Relaxed structures from a DFT study of Si substituting for Co at the coincidence interface of Si-terminated CoSi2(111) with bcc Ta(110)

They can include metastable forms and reference structures, such as a clean host or a free molecule. Learned potentials proposed many of the starting structures, and made any amorphous part.

A periodic cell (Co39Si81Ta64), relaxed in r2SCAN with the first 46 atoms held:
184
Lattice="-7.5171 6.51 0 -11.2757 -6.51 0 -0.9638 0.3663 21.6601" pbc="T T T"
Co -14.222 -3.535 0.444
Co -8.584 -0.28 0.444
Si -12.315 -4.67 0.644
Si -6.677 -1.415 0.644
Si -8.768 -4.629 0.677
Si -3.13 -1.374 0.677
Si -12.531 1.862 0.696
Si -6.893 5.117 0.696
Si -10.67 -1.389 0.8
Si -14.338 -1.29 0.833
Si -5.032 1.866 0.8
Si -8.7 1.965 0.833
Ta -9.664 -2.753 18.799
Ta -4.026 0.502 18.799
Ta -12.078 1.443 18.819
Ta -6.44 4.698 18.819
Ta -12.563 -4.245 18.931
Ta -6.924 -0.99 18.931
Ta -17.401 0.978 18.903
Ta -14.606 2.638 18.903
Ta -11.763 4.233 18.903
Ta -8.968 5.893 18.903
Ta -15.198 -3.142 18.991
Ta -12.2 -1.425 18.959
Ta -14.822 -0.315 18.952
Ta -9.559 0.113 18.991
Ta -6.562 1.83 18.959
Ta -9.183 2.94 18.952
Si -11.538 -5.493 20.914
Si -13.61 -2.161 20.919
Si -5.9 -2.238 20.914
Si -7.972 1.094 20.919
Si -15.421 1.192 20.938
Si -9.783 4.447 20.938
Si -9.727 -1.806 21.067
Si -11.273 0.977 21.098
Si -4.089 1.449 21.067
Si -5.635 4.232 21.098
Co -11.519 -3.186 21.329
Co -5.881 0.069 21.329
Co -7.893 -3.146 21.434
Co -13.409 0.112 21.387
Co -2.255 0.109 21.434
Co -7.771 3.367 21.387
Co -17.198 -0.037 21.517
Co -11.56 3.218 21.517
Si -10.684 -3.491 2.184
Si -6.959 -3.493 2.165
Si -16.333 -0.257 2.219
Si -12.582 -0.219 2.228
Si -5.043 -0.228 2.182
Si -1.321 -0.24 2.17
Si -10.71 3.011 2.216
Si -6.945 3.031 2.23
Si -14.586 -3.424 2.568
Si -8.962 -0.168 2.563
Co -8.839 -4.579 2.94
Co -12.628 -4.525 2.88
Co -6.992 -1.259 2.852
Co -3.209 -1.309 2.953
Co -12.619 1.95 2.961
Co -6.975 5.194 2.954
Co -14.466 -1.252 3.11
Co -10.792 -1.348 3.056
Co -5.139 1.915 3.061
Co -8.853 2.012 3.088
Si -10.739 -5.656 3.707
Si -8.84 -2.419 3.743
Si -5.11 -2.389 3.72
Si -3.21 0.84 3.793
Si -14.48 0.901 3.823
Si -10.78 0.897 3.845
Si -6.993 0.881 3.832
Si -8.851 4.164 3.812
Si -5.131 4.157 3.844
Si -12.622 -2.388 3.883
Si -12.636 -4.572 5.235
Si -8.831 -4.588 5.248
Si -6.995 -1.286 5.197
Si -10.77 -1.285 5.336
Si -3.218 -1.311 5.269
Si -12.639 1.941 5.288
Si -5.139 1.99 5.342
Si -6.994 5.189 5.277
Si -14.495 -1.281 5.388
Si -8.9 1.992 5.358
Co -10.763 -5.676 5.99
Co -8.812 -2.354 6.021
Co -5.147 -2.403 6.025
Co -10.772 0.872 6.147
Co -7.043 0.871 6.117
Co -3.219 0.897 6.125
Co -5.116 4.148 6.149
Co -8.879 4.16 6.132
Co -12.623 -2.425 6.21
Co -14.498 0.882 6.153
Si -10.654 -3.507 6.551
Si -5.124 -0.225 6.576
Si -10.766 3.058 6.844
Si -7.033 -3.473 6.86
Si -14.549 -3.438 6.915
Si -16.411 -0.175 6.879
Si -12.639 -0.205 6.937
Si -8.916 -0.217 6.873
Si -1.348 -0.206 6.864
Si -7.007 3.072 6.873
Si -10.832 -5.658 8.275
Si -5.213 -2.55 8.267
Si -8.887 -2.322 8.287
Si -7.251 0.984 8.33
Si -12.847 -2.3 8.445
Si -14.535 0.939 8.421
Si -10.786 0.897 8.417
Si -3.096 1.011 8.367
Si -8.896 4.184 8.389
Si -5.144 4.194 8.412
Co -10.927 -3.423 8.697
Si -5.237 -0.223 8.93
Co -10.839 3.159 9.196
Co -12.621 -0.215 9.341
Co -16.465 -0.06 9.255
Co -7.005 3.044 9.256
Co -14.612 -3.425 9.429
Co -7.079 -3.43 9.366
Co -8.938 -0.164 9.38
Co -1.41 -0.182 9.379
Si -9.208 -4.325 9.68
Si -10.764 -1.515 9.706
Si -3.367 -1.179 9.721
Si -5.165 1.865 9.735
Si -6.953 5.205 9.836
Si -12.504 -4.414 9.885
Si -14.61 -1.111 9.862
Si -12.598 1.943 9.873
Si -8.982 2.127 9.854
Si -6.996 -1.22 9.962
Ta -10.955 -3.455 11.802
Ta -5.315 -0.206 11.793
Ta -18.836 0.218 11.832
Ta -2.654 1.343 11.846
Ta -13.591 -2.354 11.855
Ta -8.356 -1.93 11.892
Ta -16.263 -1.072 11.886
Ta -13.433 0.526 11.896
Ta -7.959 0.901 11.862
Ta -10.631 2.214 11.895
Ta -13.226 3.474 11.854
Ta -7.781 3.771 11.883
Ta -10.865 -0.566 11.975
Ta -15.957 1.716 11.97
Ta -5.216 2.654 12.034
Ta -10.302 4.984 12.055
Ta -12.479 -4.314 14.2
Ta -9.665 -2.683 14.229
Ta -12.262 -1.47 14.243
Ta -6.847 -1.061 14.213
Ta -4.022 0.567 14.226
Ta -17.423 0.963 14.228
Ta -14.592 2.61 14.246
Ta -15.04 -3.093 14.271
Ta -14.842 -0.26 14.26
Ta -9.417 0.164 14.264
Ta -12.019 1.37 14.252
Ta -6.628 1.774 14.262
Ta -9.198 2.997 14.261
Ta -11.797 4.21 14.252
Ta -6.376 4.621 14.25
Ta -8.934 5.877 14.258
Ta -11.106 -3.503 16.53
Ta -5.465 -0.249 16.534
Ta -18.825 0.169 16.54
Ta -16.016 1.794 16.548
Ta -13.194 3.422 16.545
Ta -13.672 -2.281 16.595
Ta -8.256 -1.868 16.552
Ta -16.243 -1.056 16.569
Ta -10.856 -0.656 16.571
Ta -13.447 0.553 16.556
Ta -8.036 0.97 16.596
Ta -2.615 1.387 16.55
Ta -10.606 2.199 16.57
Ta -5.212 2.597 16.573
Ta -7.804 3.806 16.558
Ta -10.375 5.05 16.55

A slab (Co39Si81Ta64), relaxed in r2SCAN with the first 46 atoms held:
184
Lattice="-7.5171 6.51 0 -11.2757 -6.51 0 0 0 32.52" pbc="T T F"
Ta -9.664 -2.753 13.342
Ta -4.026 0.502 13.342
Ta -9.884 -5.532 13.446
Ta -7.089 -3.872 13.446
Ta -4.246 -2.277 13.446
Ta -1.451 -0.617 13.446
Ta -12.078 1.443 13.362
Ta -6.44 4.698 13.362
Ta -12.563 -4.245 13.474
Ta -12.2 -1.425 13.501
Ta -6.924 -0.99 13.474
Ta -14.822 -0.315 13.495
Ta -9.559 0.113 13.534
Ta -6.562 1.83 13.501
Ta -9.183 2.94 13.495
Ta -3.922 3.368 13.534
Si -11.538 -5.493 15.456
Si -13.61 -2.161 15.462
Si -5.9 -2.238 15.456
Si -7.972 1.094 15.462
Si -15.421 1.192 15.481
Si -9.783 4.447 15.481
Si -9.727 -1.806 15.61
Si -11.273 0.977 15.641
Si -4.089 1.449 15.61
Si -5.635 4.232 15.641
Co -11.519 -3.186 15.871
Co -13.409 0.112 15.93
Co -5.881 0.069 15.871
Co -7.771 3.367 15.93
Co -7.893 -3.146 15.977
Co -2.255 0.109 15.977
Co -17.198 -0.037 16.06
Co -11.56 3.218 16.06
Co -9.548 0.086 16.647
Co -3.91 3.341 16.647
Si -13.279 -4.304 16.847
Si -7.641 -1.049 16.847
Si -9.732 -4.263 16.88
Si -4.094 -1.008 16.88
Si -13.495 2.228 16.899
Si -7.856 5.483 16.899
Si -11.634 -1.023 17.003
Si -15.302 -0.924 17.036
Si -5.996 2.232 17.003
Si -9.663 2.331 17.036
Ta -11.328 -6.341 6.501
Ta -8.505 -4.713 6.501
Ta -11.089 -3.485 6.503
Ta -5.69 -3.085 6.501
Ta -13.674 -2.271 6.511
Ta -8.273 -1.862 6.5
Ta -2.866 -1.458 6.501
Ta -16.259 -1.053 6.504
Ta -10.856 -0.642 6.51
Ta -5.451 -0.23 6.502
Ta -13.435 0.574 6.503
Ta -8.036 0.984 6.511
Ta -2.635 1.392 6.501
Ta -10.621 2.201 6.504
Ta -5.218 2.613 6.51
Ta -7.797 3.829 6.503
Ta -9.916 -5.527 8.752
Ta -12.503 -4.304 8.759
Ta -7.096 -3.9 8.752
Ta -15.085 -3.084 8.773
Ta -9.685 -2.675 8.755
Ta -4.278 -2.272 8.751
Ta -12.268 -1.459 8.771
Ta -6.865 -1.049 8.758
Ta -1.458 -0.645 8.753
Ta -14.851 -0.242 8.764
Ta -9.447 0.171 8.772
Ta -4.047 0.581 8.755
Ta -12.029 1.385 8.759
Ta -6.63 1.797 8.771
Ta -9.213 3.013 8.764
Ta -6.391 4.64 8.759
Ta -11.319 -6.339 11.082
Ta -8.505 -4.71 11.08
Ta -11.115 -3.496 11.082
Ta -5.681 -3.085 11.081
Ta -13.685 -2.274 11.136
Ta -8.262 -1.865 11.09
Ta -2.867 -1.456 11.08
Ta -16.25 -1.046 11.101
Ta -10.862 -0.646 11.105
Ta -5.476 -0.241 11.081
Ta -13.451 0.56 11.088
Ta -8.047 0.98 11.135
Ta -2.625 1.391 11.09
Ta -10.612 2.209 11.101
Ta -5.225 2.609 11.105
Ta -7.814 3.815 11.088
Si -11.637 -3.13 18.399
Si -7.911 -3.133 18.385
Si -17.292 0.11 18.428
Si -13.526 0.143 18.441
Si -5.988 0.124 18.396
Si -2.265 0.119 18.372
Si -11.648 3.372 18.428
Si -7.885 3.396 18.444
Si -9.875 0.189 18.778
Si -4.24 3.434 18.78
Co -13.565 -4.183 19.09
Co -4.145 -0.958 19.149
Co -7.922 -0.921 19.085
Co -9.8 -4.218 19.156
Co -13.559 2.318 19.165
Co -7.922 5.567 19.164
Co -11.72 -0.985 19.255
Co -15.416 -0.891 19.293
Co -6.076 2.263 19.266
Co -9.777 2.375 19.304
Si -11.686 -5.288 19.976
Si -9.785 -2.063 19.983
Si -13.557 -2.042 20.05
Si -6.044 -2.024 19.955
Si -4.145 1.187 20.014
Si -15.433 1.27 19.995
Si -11.715 1.251 20.026
Si -9.788 4.525 20.039
Si -6.077 4.504 20.036
Si -7.921 1.214 20.056
Si -13.553 -4.198 21.465
Si -9.814 -4.209 21.501
Si -7.917 -0.945 21.483
Si -4.161 -0.945 21.476
Si -13.565 2.319 21.513
Si -7.922 5.568 21.495
Si -11.691 -0.952 21.561
Si -15.441 -0.94 21.584
Si -9.802 2.342 21.599
Si -6.039 2.292 21.574
Co -11.705 -5.286 22.291
Co -13.568 -2.058 22.32
Co -9.788 -2.034 22.261
Co -6.035 -2.011 22.252
Co -15.443 1.241 22.284
Co -11.69 1.226 22.299
Co -7.929 1.211 22.322
Co -4.128 1.216 22.318
Co -9.803 4.53 22.345
Co -6.06 4.478 22.313
Si -11.665 -3.102 23.076
Si -7.919 -3.103 23.061
Si -17.317 0.15 23.07
Si -13.567 0.139 23.071
Si -9.811 0.131 23.089
Si -6.047 0.143 23.081
Si -2.277 0.155 23.071
Si -11.695 3.395 23.075
Si -7.926 3.383 23.098
Si -4.175 3.399 23.097
Si -11.636 -5.254 24.571
Si -13.566 -2.019 24.591
Si -9.8 -2.038 24.573
Si -6.047 -2.03 24.552
Si -15.441 1.229 24.591
Si -11.686 1.221 24.602
Si -7.932 1.216 24.616
Si -4.211 1.255 24.591
Si -9.814 4.435 24.601
Si -6.039 4.477 24.595
Co -7.898 -3.101 25.349
Co -11.677 -3.139 25.375
Co -13.569 0.136 25.359
Co -9.812 0.112 25.38
Co -17.339 0.16 25.369
Co -6.026 0.153 25.38
Co -11.668 3.399 25.375
Co -7.966 3.408 25.398
Co -4.182 3.377 25.396
Si -2.288 0.151 25.817
Si -9.752 -4.169 26.002
Si -11.69 -0.955 26.023
Si -15.448 -0.939 26.015
Si -7.923 -0.945 26.032
Si -9.814 2.248 26.022
Si -13.56 2.307 26.012
Si -6.096 2.331 26.014
Si -13.563 -3.992 26.179
Si -4.339 -1.05 26.172
Si -7.752 5.474 26.172

A slab (Co39Si81Ta64), relaxed in r2SCAN with the first 46 atoms held:
184
Lattice="-7.5171 6.51 0 -11.2757 -6.51 0 0 0 32.52" pbc="T T F"
Ta -9.664 -2.753 13.342
Ta -4.026 0.502 13.342
Ta -9.884 -5.532 13.446
Ta -7.089 -3.872 13.446
Ta -4.246 -2.277 13.446
Ta -1.451 -0.617 13.446
Ta -12.078 1.443 13.362
Ta -6.44 4.698 13.362
Ta -12.563 -4.245 13.474
Ta -12.2 -1.425 13.501
Ta -6.924 -0.99 13.474
Ta -14.822 -0.315 13.495
Ta -9.559 0.113 13.534
Ta -6.562 1.83 13.501
Ta -9.183 2.94 13.495
Ta -3.922 3.368 13.534
Si -11.538 -5.493 15.456
Si -13.61 -2.161 15.462
Si -5.9 -2.238 15.456
Si -7.972 1.094 15.462
Si -15.421 1.192 15.481
Si -9.783 4.447 15.481
Si -9.727 -1.806 15.61
Si -11.273 0.977 15.641
Si -4.089 1.449 15.61
Si -5.635 4.232 15.641
Co -11.519 -3.186 15.871
Co -13.409 0.112 15.93
Co -5.881 0.069 15.871
Co -7.771 3.367 15.93
Co -7.893 -3.146 15.977
Co -2.255 0.109 15.977
Co -17.198 -0.037 16.06
Co -11.56 3.218 16.06
Co -9.548 0.086 16.647
Co -3.91 3.341 16.647
Si -13.279 -4.304 16.847
Si -7.641 -1.049 16.847
Si -9.732 -4.263 16.88
Si -4.094 -1.008 16.88
Si -13.495 2.228 16.899
Si -7.856 5.483 16.899
Si -11.634 -1.023 17.003
Si -15.302 -0.924 17.036
Si -5.996 2.232 17.003
Si -9.663 2.331 17.036
Si -1.458 -0.647 4.909
Ta -2.604 1.392 6.386
Ta -7.827 3.828 6.387
Ta -11.125 -6.215 6.513
Ta -8.46 -4.683 6.489
Ta -11.097 -3.417 6.485
Ta -5.738 -3.116 6.489
Ta -13.681 -2.229 6.494
Ta -8.281 -1.867 6.518
Ta -3.07 -1.578 6.514
Ta -16.214 -1.085 6.478
Ta -10.858 -0.64 6.525
Ta -5.501 -0.202 6.479
Ta -13.429 0.581 6.523
Ta -8.033 0.945 6.492
Ta -10.612 2.139 6.486
Ta -5.219 2.612 6.458
Ta -12.508 -4.303 8.726
Ta -15.09 -3.09 8.736
Ta -1.46 -0.643 8.721
Ta -4.048 0.586 8.71
Ta -6.626 1.8 8.734
Ta -9.208 3.014 8.731
Ta -6.393 4.634 8.713
Ta -9.883 -5.507 8.805
Ta -7.097 -3.899 8.784
Ta -9.688 -2.665 8.779
Ta -4.312 -2.291 8.804
Ta -12.273 -1.459 8.793
Ta -6.87 -1.039 8.778
Ta -14.849 -0.253 8.783
Ta -9.444 0.172 8.794
Ta -12.026 1.378 8.784
Ta -11.332 -6.349 11.074
Ta -8.498 -4.711 11.094
Ta -11.126 -3.505 11.078
Ta -5.689 -3.084 11.096
Ta -13.696 -2.288 11.132
Ta -8.267 -1.852 11.097
Ta -2.854 -1.447 11.072
Ta -16.26 -1.052 11.098
Ta -10.863 -0.646 11.118
Ta -5.465 -0.236 11.078
Ta -13.449 0.549 11.095
Ta -8.035 0.993 11.132
Ta -2.627 1.385 11.074
Ta -10.602 2.216 11.097
Ta -5.225 2.607 11.088
Ta -7.813 3.822 11.071
Si -11.636 -3.127 18.398
Si -7.911 -3.133 18.382
Si -17.289 0.11 18.428
Si -13.525 0.142 18.44
Si -5.991 0.126 18.396
Si -2.266 0.121 18.375
Si -11.65 3.371 18.427
Si -7.885 3.395 18.444
Si -9.877 0.191 18.776
Si -4.238 3.433 18.777
Co -13.562 -4.182 19.091
Co -4.149 -0.958 19.149
Co -7.926 -0.921 19.082
Co -9.798 -4.218 19.154
Co -13.561 2.316 19.163
Co -7.921 5.568 19.167
Co -11.719 -0.983 19.254
Co -15.414 -0.892 19.292
Co -6.077 2.265 19.265
Co -9.779 2.376 19.305
Si -6.048 -2.024 19.946
Si -11.686 -5.286 19.963
Si -9.785 -2.063 19.977
Si -13.555 -2.042 20.046
Si -7.922 1.216 20.05
Si -4.146 1.189 20.001
Si -15.433 1.268 19.992
Si -11.715 1.251 20.026
Si -9.79 4.527 20.024
Si -6.075 4.504 20.03
Si -13.553 -4.196 21.467
Si -9.809 -4.208 21.498
Si -7.919 -0.941 21.476
Si -4.162 -0.938 21.477
Si -13.565 2.321 21.511
Si -7.922 5.569 21.499
Si -15.444 -0.94 21.583
Si -11.692 -0.95 21.56
Si -9.806 2.345 21.599
Si -6.041 2.293 21.573
Co -6.041 -2.008 22.238
Co -11.699 -5.284 22.271
Co -13.567 -2.05 22.317
Co -9.789 -2.034 22.257
Co -15.441 1.24 22.284
Co -11.69 1.228 22.302
Co -7.934 1.212 22.318
Co -4.131 1.219 22.305
Co -9.808 4.534 22.332
Co -6.056 4.475 22.306
Si -11.665 -3.107 23.067
Si -7.918 -3.103 23.051
Si -13.568 0.142 23.069
Si -9.813 0.126 23.082
Si -17.319 0.154 23.058
Si -6.048 0.15 23.067
Si -2.277 0.163 23.079
Si -11.698 3.398 23.067
Si -7.934 3.388 23.081
Si -4.176 3.395 23.087
Si -11.71 -5.301 24.576
Si -13.57 -2.018 24.6
Si -9.808 -2.047 24.568
Si -6.05 -2.021 24.553
Si -15.447 1.226 24.589
Si -11.685 1.229 24.604
Si -7.934 1.225 24.611
Si -4.139 1.216 24.594
Si -9.818 4.537 24.61
Si -6.037 4.468 24.598
Co -7.901 -3.101 25.33
Co -13.572 0.148 25.349
Co -11.68 -3.168 25.361
Co -9.809 0.103 25.367
Co -17.355 0.16 25.351
Co -6.014 0.182 25.363
Co -4.181 3.349 25.384
Co -11.648 3.42 25.362
Co -7.995 3.426 25.375
Si -9.749 -4.172 25.996
Si -13.563 -4.058 26.042
Si -15.457 -0.95 26.009
Si -11.693 -0.976 26.01
Si -4.292 -1.004 26.018
Si -7.902 -0.939 26.013
Si -9.819 2.243 26.016
Si -13.545 2.328 25.998
Si -6.124 2.351 26.014
Si -7.817 5.513 26.015
